Relaxed structures from a DFT study of a single Co adatom on Ta(110) under 1.5% of biaxial compression

They can include metastable forms and reference structures, such as a clean host or a free molecule. Learned potentials proposed many of the starting structures, and made any amorphous part.

A clean slab (Ta64), relaxed in r2SCAN+rVV10 with the first 32 atoms held:
64
Lattice="11.2403 0 0 -3.7468 10.5974 0 0 0 22.5" pbc="T T F"
Ta 0 0 2
Ta 2.81 0 2
Ta 5.62 0 2
Ta 8.43 0 2
Ta -0.937 2.649 2
Ta 1.873 2.649 2
Ta 4.683 2.649 2
Ta 7.494 2.649 2
Ta -1.873 5.299 2
Ta 0.937 5.299 2
Ta 3.747 5.299 2
Ta 6.557 5.299 2
Ta -2.81 7.948 2
Ta 0 7.948 2
Ta 2.81 7.948 2
Ta 5.62 7.948 2
Ta 0.937 1.325 4.329
Ta 3.747 1.325 4.329
Ta 6.557 1.325 4.329
Ta 9.367 1.325 4.329
Ta 0 3.974 4.329
Ta 2.81 3.974 4.329
Ta 5.62 3.974 4.329
Ta 8.43 3.974 4.329
Ta -0.937 6.623 4.329
Ta 1.873 6.623 4.329
Ta 4.683 6.623 4.329
Ta 7.494 6.623 4.329
Ta -1.873 9.273 4.329
Ta 0.937 9.273 4.329
Ta 3.747 9.273 4.329
Ta 6.557 9.273 4.329
Ta 0 0 6.672
Ta 2.81 0 6.672
Ta 5.62 0 6.672
Ta 8.43 0 6.672
Ta -0.937 2.649 6.672
Ta 1.873 2.649 6.672
Ta 4.683 2.649 6.672
Ta 7.494 2.649 6.672
Ta -1.873 5.299 6.672
Ta 0.937 5.299 6.672
Ta 3.747 5.299 6.672
Ta 6.557 5.299 6.672
Ta -2.81 7.948 6.672
Ta 0 7.948 6.672
Ta 2.81 7.948 6.672
Ta 5.62 7.948 6.672
Ta 0.937 1.325 8.954
Ta 3.747 1.325 8.954
Ta 6.557 1.325 8.954
Ta 9.367 1.325 8.954
Ta 0 3.974 8.954
Ta 2.81 3.974 8.954
Ta 5.62 3.974 8.954
Ta 8.43 3.974 8.954
Ta -0.937 6.623 8.954
Ta 1.873 6.623 8.954
Ta 4.683 6.623 8.954
Ta 7.494 6.623 8.954
Ta -1.873 9.273 8.954
Ta 0.937 9.273 8.954
Ta 3.747 9.273 8.954
Ta 6.557 9.273 8.954

A clean slab (Ta64), relaxed in PBEsol with the first 32 atoms held:
64
Lattice="11.1969 0 0 -3.7323 10.5565 0 0 0 22.4132" pbc="T T F"
Ta 0 0 1.992
Ta 2.799 0 1.992
Ta 5.598 0 1.992
Ta 8.398 0 1.992
Ta -0.933 2.639 1.992
Ta 1.866 2.639 1.992
Ta 4.665 2.639 1.992
Ta 7.465 2.639 1.992
Ta -1.866 5.278 1.992
Ta 0.933 5.278 1.992
Ta 3.732 5.278 1.992
Ta 6.532 5.278 1.992
Ta -2.799 7.917 1.992
Ta 0 7.917 1.992
Ta 2.799 7.917 1.992
Ta 5.598 7.917 1.992
Ta 0.933 1.32 4.313
Ta 3.732 1.32 4.313
Ta 6.531 1.32 4.313
Ta 9.331 1.32 4.313
Ta 0 3.959 4.313
Ta 2.799 3.959 4.313
Ta 5.598 3.959 4.313
Ta 8.398 3.959 4.313
Ta -0.933 6.598 4.313
Ta 1.866 6.598 4.313
Ta 4.665 6.598 4.313
Ta 7.465 6.598 4.313
Ta -1.866 9.237 4.313
Ta 0.933 9.237 4.313
Ta 3.732 9.237 4.313
Ta 6.532 9.237 4.313
Ta 0 0 6.646
Ta 2.799 0 6.646
Ta 5.598 0 6.646
Ta 8.398 0 6.646
Ta -0.933 2.639 6.646
Ta 1.866 2.639 6.646
Ta 4.665 2.639 6.646
Ta 7.465 2.639 6.646
Ta -1.866 5.278 6.646
Ta 0.933 5.278 6.646
Ta 3.732 5.278 6.646
Ta 6.532 5.278 6.646
Ta -2.799 7.917 6.646
Ta 0 7.917 6.646
Ta 2.799 7.917 6.646
Ta 5.598 7.917 6.646
Ta 0.933 1.32 8.917
Ta 3.732 1.32 8.917
Ta 6.531 1.32 8.917
Ta 9.331 1.32 8.917
Ta 0 3.959 8.917
Ta 2.799 3.959 8.917
Ta 5.598 3.959 8.917
Ta 8.398 3.959 8.917
Ta -0.933 6.598 8.917
Ta 1.866 6.598 8.917
Ta 4.665 6.598 8.917
Ta 7.465 6.598 8.917
Ta -1.866 9.237 8.917
Ta 0.933 9.237 8.917
Ta 3.732 9.237 8.917
Ta 6.532 9.237 8.917

A clean slab (Ta64), relaxed in RPBE with the first 32 atoms held:
64
Lattice="11.3938 0 0 -3.7979 10.7422 0 0 0 22.8073" pbc="T T F"
Ta 0 0 2.027
Ta 2.849 0 2.027
Ta 5.697 0 2.027
Ta 8.545 0 2.027
Ta -0.949 2.686 2.027
Ta 1.899 2.686 2.027
Ta 4.747 2.686 2.027
Ta 7.596 2.686 2.027
Ta -1.899 5.371 2.027
Ta 0.95 5.371 2.027
Ta 3.798 5.371 2.027
Ta 6.646 5.371 2.027
Ta -2.848 8.057 2.027
Ta 0 8.057 2.027
Ta 2.848 8.057 2.027
Ta 5.697 8.057 2.027
Ta 0.95 1.343 4.388
Ta 3.798 1.343 4.388
Ta 6.646 1.343 4.388
Ta 9.495 1.343 4.388
Ta 0 4.028 4.388
Ta 2.849 4.028 4.388
Ta 5.697 4.028 4.388
Ta 8.545 4.028 4.388
Ta -0.95 6.714 4.388
Ta 1.899 6.714 4.388
Ta 4.747 6.714 4.388
Ta 7.596 6.714 4.388
Ta -1.899 9.399 4.388
Ta 0.95 9.399 4.388
Ta 3.798 9.399 4.388
Ta 6.646 9.399 4.388
Ta 0 0 6.764
Ta 2.849 0 6.764
Ta 5.697 0 6.764
Ta 8.545 0 6.764
Ta -0.949 2.686 6.764
Ta 1.899 2.686 6.764
Ta 4.747 2.686 6.764
Ta 7.596 2.686 6.764
Ta -1.899 5.371 6.764
Ta 0.95 5.371 6.764
Ta 3.798 5.371 6.764
Ta 6.646 5.371 6.764
Ta -2.848 8.057 6.764
Ta 0 8.057 6.764
Ta 2.848 8.057 6.764
Ta 5.697 8.057 6.764
Ta 0.95 1.343 9.065
Ta 3.798 1.343 9.065
Ta 6.646 1.343 9.065
Ta 9.495 1.343 9.065
Ta 0 4.028 9.065
Ta 2.849 4.028 9.065
Ta 5.697 4.028 9.065
Ta 8.545 4.028 9.065
Ta -0.95 6.714 9.065
Ta 1.899 6.714 9.065
Ta 4.747 6.714 9.065
Ta 7.596 6.714 9.065
Ta -1.899 9.399 9.065
Ta 0.95 9.399 9.065
Ta 3.798 9.399 9.065
Ta 6.646 9.399 9.065
